Relaxed structures: P-3m1 MgCl2(0001) on Pna21 ZnCl2(010)

10 cells of MgCl2(0001) on 3 of ZnCl2(010), with [1-100] along [100]; the film is strained by +1.7% and +0.5% in the plane and −0.5% along its normal. The learned potential PET-MAD placed the film on the substrate, for up to three pairs of terminations. DFT then relaxed up to 6 Å on each side of the interface, with the rest of the substrate held and the rest of the film rigid, and the same atoms of each slab alone.

The interface (140 Cl, 40 Mg and 30 Zn atoms), relaxed in r2SCAN+rVV10:
210
Lattice="0 6.3673 0 -18.1675 0 0 0 0 53.76" pbc="T T F"
Cl -14.243 2.832 6.58
Cl -8.187 2.832 6.58
Cl -2.131 2.832 6.58
Cl -17.302 0.463 6.82
Cl -11.246 0.463 6.82
Cl -5.19 0.463 6.82
Zn -15.22 1.141 7.348
Zn -9.164 1.141 7.348
Zn -3.108 1.141 7.348
Zn -18.159 5.844 8.682
Zn -12.103 5.844 8.682
Zn -6.047 5.844 8.682
Cl -14.373 5.902 8.687
Cl -8.317 5.902 8.687
Cl -2.261 5.902 8.687
Cl -17.389 3.71 8.779
Cl -11.333 3.71 8.779
Cl -5.277 3.71 8.779
Cl -17.403 0.525 10.571
Cl -11.347 0.525 10.571
Cl -5.291 0.525 10.571
Cl -14.388 2.723 10.63
Zn -12.111 2.659 10.633
Cl -8.332 2.723 10.63
Zn -6.055 2.659 10.633
Cl -2.277 2.723 10.63
Zn 0.001 2.659 10.633
Cl -17.424 3.648 12.538
Cl -11.368 3.648 12.538
Cl -5.312 3.648 12.538
Zn -15.151 3.723 12.525
Zn -9.095 3.723 12.525
Zn -3.039 3.723 12.525
Cl -14.386 5.857 12.545
Cl -8.33 5.857 12.545
Cl -2.274 5.857 12.545
Cl -17.424 0.464 14.398
Zn -15.151 0.539 14.411
Cl -11.368 0.464 14.398
Zn -9.095 0.539 14.411
Cl -5.312 0.464 14.398
Zn -3.039 0.539 14.411
Cl -14.386 2.673 14.391
Cl -8.33 2.673 14.391
Cl -2.274 2.673 14.391
Cl -17.414 3.694 16.31
Cl -11.358 3.694 16.31
Cl -5.302 3.694 16.31
Zn -12.123 5.828 16.29
Zn -6.067 5.828 16.29
Zn -0.012 5.828 16.29
Cl -14.396 5.903 16.303
Cl -8.34 5.903 16.303
Cl -2.284 5.903 16.303
Cl -17.414 0.51 18.156
Cl -11.358 0.51 18.156
Cl -5.302 0.51 18.156
Zn -12.123 2.644 18.177
Zn -6.067 2.644 18.177
Zn -0.012 2.644 18.177
Cl -14.396 2.719 18.163
Cl -8.34 2.719 18.163
Cl -2.284 2.719 18.163
Cl -17.408 3.654 20.068
Zn -15.132 3.735 20.057
Cl -11.357 3.659 20.068
Zn -9.081 3.711 20.071
Cl -5.307 3.656 20.07
Zn -3.032 3.731 20.053
Cl -14.361 5.865 20.134
Cl -2.262 5.862 20.095
Cl -8.323 5.851 20.155
Cl -14.35 2.69 21.912
Cl -8.286 2.674 21.925
Cl -2.229 2.69 21.899
Cl -17.414 0.477 21.977
Zn -9.068 0.54 22.038
Cl -5.278 0.497 22.003
Zn -15.151 0.569 21.996
Cl -11.339 0.558 22.046
Zn -3.011 0.561 21.971
Zn -0.098 5.233 23.311
Zn -12.233 5.338 23.377
Zn -6.12 5.272 23.365
Cl -2.16 5.947 23.827
Cl -14.325 5.967 23.87
Cl -8.189 5.953 23.902
Cl -17.276 3.498 23.974
Cl -5.126 3.533 24.003
Cl -11.183 3.643 24.043
Cl -11.454 1.94 27.088
Cl -15.084 1.974 27.051
Cl -7.825 1.983 27.055
Cl -4.174 1.957 27.077
Cl -0.565 1.964 27.079
Cl -16.908 5.193 27.08
Cl -13.256 5.157 27.087
Cl -9.643 5.169 27.09
Cl -6.007 5.191 27.07
Cl -2.364 5.152 27.119
Mg -16.905 3.045 28.398
Mg -13.269 3.03 28.424
Mg -9.637 3.042 28.422
Mg -6.005 3.042 28.398
Mg -15.087 6.236 28.433
Mg -7.827 6.24 28.437
Mg -2.37 3.033 28.453
Mg -11.447 6.218 28.466
Mg -4.186 6.232 28.456
Mg -0.551 6.232 28.467
Cl -16.892 0.94 29.786
Cl -13.278 0.92 29.792
Cl -9.628 0.933 29.796
Cl -6.009 0.936 29.782
Cl -2.369 0.922 29.813
Cl -15.09 4.104 29.763
Cl -11.452 4.089 29.79
Cl -7.814 4.104 29.77
Cl -4.202 4.098 29.785
Cl -0.535 4.097 29.79
Cl -15.073 2.052 32.861
Cl -11.439 2.052 32.861
Cl -7.806 2.052 32.861
Cl -4.172 2.052 32.861
Cl -0.539 2.052 32.861
Cl -16.889 5.235 32.861
Cl -13.256 5.235 32.861
Cl -9.622 5.235 32.861
Cl -5.989 5.235 32.861
Cl -2.355 5.235 32.861
Mg -16.89 3.114 34.212
Mg -13.256 3.114 34.212
Mg -9.623 3.114 34.212
Mg -5.989 3.114 34.212
Mg -2.356 3.114 34.212
Mg -15.073 6.298 34.212
Mg -11.439 6.298 34.212
Mg -7.806 6.298 34.212
Mg -4.172 6.298 34.212
Mg -0.539 6.298 34.212
Cl -16.89 0.993 35.564
Cl -13.256 0.993 35.564
Cl -9.623 0.993 35.564
Cl -5.989 0.993 35.564
Cl -2.356 0.993 35.564
Cl -15.073 4.176 35.564
Cl -11.439 4.176 35.564
Cl -7.806 4.176 35.564
Cl -4.172 4.176 35.564
Cl -0.539 4.176 35.564
Cl -15.073 2.052 38.676
Cl -11.439 2.052 38.676
Cl -7.806 2.052 38.676
Cl -4.172 2.052 38.676
Cl -0.539 2.052 38.676
Cl -16.889 5.235 38.676
Cl -13.256 5.235 38.676
Cl -9.622 5.235 38.676
Cl -5.989 5.235 38.676
Cl -2.355 5.235 38.676
Mg -16.89 3.114 40.027
Mg -13.256 3.114 40.027
Mg -9.623 3.114 40.027
Mg -5.989 3.114 40.027
Mg -2.356 3.114 40.027
Mg -15.073 6.298 40.027
Mg -11.439 6.298 40.027
Mg -7.806 6.298 40.027
Mg -4.172 6.298 40.027
Mg -0.539 6.298 40.027
Cl -16.89 0.993 41.379
Cl -13.256 0.993 41.379
Cl -9.623 0.993 41.379
Cl -5.989 0.993 41.379
Cl -2.356 0.993 41.379
Cl -15.073 4.176 41.379
Cl -11.439 4.176 41.379
Cl -7.806 4.176 41.379
Cl -4.172 4.176 41.379
Cl -0.539 4.176 41.379
Cl -15.078 2.061 44.467
Cl -11.445 2.061 44.467
Cl -7.811 2.061 44.467
Cl -4.178 2.061 44.467
Cl -0.544 2.061 44.467
Cl -16.895 5.244 44.467
Cl -13.261 5.244 44.467
Cl -9.628 5.244 44.467
Cl -5.994 5.244 44.467
Cl -2.361 5.244 44.467
Mg -16.897 3.123 45.816
Mg -13.263 3.123 45.816
Mg -9.63 3.123 45.816
Mg -5.996 3.123 45.816
Mg -2.363 3.123 45.816
Mg -15.08 6.306 45.816
Mg -11.446 6.306 45.816
Mg -7.813 6.306 45.816
Mg -4.179 6.306 45.816
Mg -0.546 6.306 45.816
Cl -16.894 1.002 47.179
Cl -13.26 1.002 47.179
Cl -9.627 1.002 47.179
Cl -5.993 1.002 47.179
Cl -2.36 1.002 47.179
Cl -15.077 4.186 47.179
Cl -11.443 4.186 47.179
Cl -7.81 4.186 47.179
Cl -4.176 4.186 47.179
Cl -0.543 4.186 47.179

The strained slab of P-3m1 MgCl2(0001) alone (80 Cl and 40 Mg atoms), relaxed in r2SCAN+rVV10:
120
Lattice="0 6.3673 0 -18.1675 0 0 0 0 33.6" pbc="T T F"
Cl -15.082 0.932 6.744
Cl -11.448 0.929 6.747
Cl -7.816 0.925 6.744
Cl -4.181 0.929 6.746
Cl -0.547 0.927 6.747
Cl -16.898 4.114 6.743
Cl -13.265 4.113 6.747
Cl -9.628 4.113 6.747
Cl -5.996 4.111 6.746
Cl -2.364 4.111 6.745
Mg -16.898 1.994 8.105
Mg -13.265 1.993 8.107
Mg -9.631 1.993 8.107
Mg -6 1.99 8.106
Mg -2.365 1.992 8.106
Mg -15.083 5.177 8.107
Mg -11.447 5.176 8.107
Mg -7.813 5.177 8.108
Mg -4.18 5.176 8.106
Mg -0.548 5.175 8.106
Cl -15.08 3.054 9.458
Cl -11.446 3.052 9.457
Cl -7.813 3.054 9.458
Cl -4.183 3.052 9.456
Cl -0.546 3.052 9.456
Cl -16.901 6.24 9.458
Cl -13.263 6.238 9.456
Cl -9.63 6.238 9.457
Cl -5.995 6.237 9.459
Cl -2.362 6.236 9.457
Cl -15.072 0.943 12.538
Cl -11.439 0.943 12.538
Cl -7.805 0.943 12.538
Cl -4.172 0.943 12.538
Cl -0.538 0.943 12.538
Cl -16.889 4.126 12.538
Cl -13.255 4.126 12.538
Cl -9.622 4.126 12.538
Cl -5.989 4.126 12.538
Cl -2.355 4.126 12.538
Mg -16.889 2.005 13.889
Mg -13.256 2.005 13.889
Mg -9.622 2.005 13.889
Mg -5.989 2.005 13.889
Mg -2.355 2.005 13.889
Mg -15.072 5.189 13.889
Mg -11.439 5.189 13.889
Mg -7.805 5.189 13.889
Mg -4.172 5.189 13.889
Mg -0.538 5.189 13.889
Cl -15.072 3.067 15.241
Cl -11.439 3.067 15.241
Cl -7.805 3.067 15.241
Cl -4.172 3.067 15.241
Cl -0.538 3.067 15.241
Cl -16.889 6.251 15.241
Cl -13.256 6.251 15.241
Cl -9.622 6.251 15.241
Cl -5.989 6.251 15.241
Cl -2.355 6.251 15.241
Cl -15.072 0.943 18.353
Cl -11.439 0.943 18.353
Cl -7.805 0.943 18.353
Cl -4.172 0.943 18.353
Cl -0.538 0.943 18.353
Cl -16.889 4.126 18.353
Cl -13.255 4.126 18.353
Cl -9.622 4.126 18.353
Cl -5.989 4.126 18.353
Cl -2.355 4.126 18.353
Mg -16.889 2.005 19.704
Mg -13.256 2.005 19.704
Mg -9.622 2.005 19.704
Mg -5.989 2.005 19.704
Mg -2.355 2.005 19.704
Mg -15.072 5.189 19.704
Mg -11.439 5.189 19.704
Mg -7.805 5.189 19.704
Mg -4.172 5.189 19.704
Mg -0.538 5.189 19.704
Cl -15.072 3.067 21.056
Cl -11.439 3.067 21.056
Cl -7.805 3.067 21.056
Cl -4.172 3.067 21.056
Cl -0.538 3.067 21.056
Cl -16.889 6.251 21.056
Cl -13.256 6.251 21.056
Cl -9.622 6.251 21.056
Cl -5.989 6.251 21.056
Cl -2.355 6.251 21.056
Cl -15.078 0.952 24.144
Cl -11.444 0.952 24.144
Cl -7.811 0.952 24.144
Cl -4.177 0.952 24.144
Cl -0.544 0.952 24.144
Cl -16.894 4.135 24.144
Cl -13.261 4.135 24.144
Cl -9.627 4.135 24.144
Cl -5.994 4.135 24.144
Cl -2.36 4.135 24.144
Mg -16.896 2.014 25.494
Mg -13.263 2.014 25.494
Mg -9.629 2.014 25.494
Mg -5.996 2.014 25.494
Mg -2.362 2.014 25.494
Mg -15.079 5.197 25.494
Mg -11.446 5.197 25.494
Mg -7.812 5.197 25.494
Mg -4.179 5.197 25.494
Mg -0.545 5.197 25.494
Cl -15.076 3.077 26.857
Cl -11.443 3.077 26.857
Cl -7.809 3.077 26.857
Cl -4.176 3.077 26.857
Cl -0.542 3.077 26.857
Cl -16.893 6.261 26.857
Cl -13.26 6.261 26.857
Cl -9.626 6.261 26.857
Cl -5.993 6.261 26.857
Cl -2.359 6.261 26.857

The interface (140 Cl, 40 Mg and 30 Zn atoms), relaxed in r2SCAN+rVV10:
210
Lattice="0 6.3673 0 -18.1675 0 0 0 0 56" pbc="T T F"
Cl -17.382 3.21 7.521
Cl -11.326 3.21 7.521
Cl -5.27 3.21 7.521
Cl -14.461 5.823 8.044
Cl -8.405 5.823 8.044
Cl -2.35 5.823 8.044
Zn -15.59 3.917 8.361
Zn -9.534 3.917 8.361
Zn -3.478 3.917 8.361
Cl -14.342 2.721 9.83
Cl -8.287 2.721 9.83
Cl -2.231 2.721 9.83
Cl -17.403 0.401 9.904
Cl -11.348 0.401 9.904
Cl -5.292 0.401 9.904
Zn -15.126 0.617 9.898
Zn -9.07 0.617 9.898
Zn -3.014 0.617 9.898
Cl -17.418 3.685 11.848
Cl -11.362 3.685 11.848
Cl -5.306 3.685 11.848
Zn -18.163 5.832 11.825
Zn -12.107 5.832 11.825
Zn -6.051 5.832 11.825
Cl -14.382 5.943 11.79
Cl -8.326 5.943 11.79
Cl -2.27 5.943 11.79
Cl -17.414 0.51 13.7
Cl -11.358 0.51 13.7
Cl -5.302 0.51 13.7
Zn -12.123 2.644 13.721
Zn -6.067 2.644 13.721
Zn -0.012 2.644 13.721
Cl -14.396 2.719 13.708
Cl -8.34 2.719 13.708
Cl -2.284 2.719 13.708
Cl -17.424 3.648 15.613
Cl -11.368 3.648 15.613
Cl -5.312 3.648 15.613
Zn -15.151 3.723 15.6
Zn -9.095 3.723 15.6
Zn -3.039 3.723 15.6
Cl -14.386 5.857 15.62
Cl -8.33 5.857 15.62
Cl -2.274 5.857 15.62
Cl -17.424 0.464 17.473
Zn -15.151 0.539 17.486
Cl -11.368 0.464 17.473
Zn -9.095 0.539 17.486
Cl -5.312 0.464 17.473
Zn -3.039 0.539 17.486
Cl -14.386 2.673 17.466
Cl -8.33 2.673 17.466
Cl -2.274 2.673 17.466
Cl -17.414 3.694 19.386
Cl -11.358 3.694 19.386
Cl -5.302 3.694 19.386
Zn -12.123 5.828 19.365
Zn -6.067 5.828 19.365
Zn -0.012 5.828 19.365
Cl -14.396 5.903 19.378
Cl -8.34 5.903 19.378
Cl -2.284 5.903 19.378
Cl -5.128 0.599 21.069
Cl -11.353 0.478 21.247
Zn -6.213 2.612 21.164
Cl -17.456 0.496 21.27
Zn -18.078 2.678 21.303
Zn -11.988 2.656 21.305
Cl -14.297 2.777 21.376
Cl -2.182 2.93 21.413
Cl -8.384 2.665 21.504
Cl -7.79 5.737 22.659
Cl -17.316 3.632 23.208
Cl -11.313 3.597 23.239
Zn -15.031 3.816 23.25
Cl -5.165 3.137 23.258
Zn -2.916 3.922 23.318
Cl -2.607 6.125 23.343
Cl -14.209 5.905 23.458
Zn -9.09 4.079 23.568
Zn -4.091 1.194 24.392
Zn -7.886 0.52 24.633
Zn -15.597 0.773 24.747
Cl -14.469 2.654 25.147
Cl -8.075 2.699 25.113
Cl -2.545 2.676 25.187
Cl -17.534 0.139 25.264
Cl -5.687 0.05 25.409
Cl -9.624 5.704 25.384
Cl -15.073 0.921 28.31
Cl -11.425 0.921 28.342
Cl -16.898 4.117 28.338
Cl -13.243 4.112 28.326
Cl -7.79 0.917 28.377
Cl -4.143 0.951 28.409
Cl -0.568 0.957 28.402
Cl -9.608 4.079 28.394
Cl -5.972 4.11 28.378
Cl -2.356 4.137 28.407
Mg -16.893 2.004 29.696
Mg -13.241 1.985 29.681
Mg -9.621 1.979 29.731
Mg -5.984 1.996 29.744
Mg -15.069 5.164 29.682
Mg -11.431 5.166 29.701
Mg -7.802 5.161 29.732
Mg -0.531 5.196 29.732
Mg -2.342 2.012 29.786
Mg -4.164 5.185 29.761
Cl -15.06 3.045 31.037
Cl -13.26 6.233 31.042
Cl -11.454 3.045 31.071
Cl -7.799 3.044 31.098
Cl -4.174 3.065 31.117
Cl -0.51 3.08 31.101
Cl -16.861 6.248 31.058
Cl -9.627 6.231 31.08
Cl -5.99 6.237 31.096
Cl -2.345 6.245 31.124
Cl -15.068 0.947 34.168
Cl -11.435 0.947 34.168
Cl -7.801 0.947 34.168
Cl -4.168 0.947 34.168
Cl -0.534 0.947 34.168
Cl -16.885 4.131 34.168
Cl -13.252 4.131 34.168
Cl -9.618 4.131 34.168
Cl -5.984 4.131 34.168
Cl -2.351 4.131 34.168
Mg -16.885 2.009 35.519
Mg -13.252 2.009 35.519
Mg -9.618 2.009 35.519
Mg -5.985 2.009 35.519
Mg -2.351 2.009 35.519
Mg -15.068 5.193 35.519
Mg -11.435 5.193 35.519
Mg -7.801 5.193 35.519
Mg -4.168 5.193 35.519
Mg -0.534 5.193 35.519
Cl -15.068 3.072 36.871
Cl -11.435 3.072 36.871
Cl -7.801 3.072 36.871
Cl -4.168 3.072 36.871
Cl -0.534 3.072 36.871
Cl -16.885 6.255 36.871
Cl -13.252 6.255 36.871
Cl -9.618 6.255 36.871
Cl -5.985 6.255 36.871
Cl -2.351 6.255 36.871
Cl -15.068 0.947 39.982
Cl -11.435 0.947 39.982
Cl -7.801 0.947 39.982
Cl -4.168 0.947 39.982
Cl -0.534 0.947 39.982
Cl -16.885 4.131 39.982
Cl -13.252 4.131 39.982
Cl -9.618 4.131 39.982
Cl -5.984 4.131 39.982
Cl -2.351 4.131 39.982
Mg -16.885 2.009 41.334
Mg -13.252 2.009 41.334
Mg -9.618 2.009 41.334
Mg -5.985 2.009 41.334
Mg -2.351 2.009 41.334
Mg -15.068 5.193 41.334
Mg -11.435 5.193 41.334
Mg -7.801 5.193 41.334
Mg -4.168 5.193 41.334
Mg -0.534 5.193 41.334
Cl -15.068 3.072 42.685
Cl -11.435 3.072 42.685
Cl -7.801 3.072 42.685
Cl -4.168 3.072 42.685
Cl -0.534 3.072 42.685
Cl -16.885 6.255 42.685
Cl -13.252 6.255 42.685
Cl -9.618 6.255 42.685
Cl -5.985 6.255 42.685
Cl -2.351 6.255 42.685
Cl -15.074 0.956 45.773
Cl -11.44 0.956 45.773
Cl -7.807 0.956 45.773
Cl -4.173 0.956 45.773
Cl -0.54 0.956 45.773
Cl -16.89 4.14 45.773
Cl -13.257 4.14 45.773
Cl -9.623 4.14 45.773
Cl -5.99 4.14 45.773
Cl -2.356 4.14 45.773
Mg -16.892 2.018 47.123
Mg -13.259 2.018 47.123
Mg -9.625 2.018 47.123
Mg -5.992 2.018 47.123
Mg -2.358 2.018 47.123
Mg -15.075 5.202 47.123
Mg -11.442 5.202 47.123
Mg -7.809 5.202 47.123
Mg -4.175 5.202 47.123
Mg -0.541 5.202 47.123
Cl -15.072 3.081 48.486
Cl -11.439 3.081 48.486
Cl -7.805 3.081 48.486
Cl -4.172 3.081 48.486
Cl -0.538 3.081 48.486
Cl -16.889 6.265 48.486
Cl -13.256 6.265 48.486
Cl -9.622 6.265 48.486
Cl -5.989 6.265 48.486
Cl -2.355 6.265 48.486
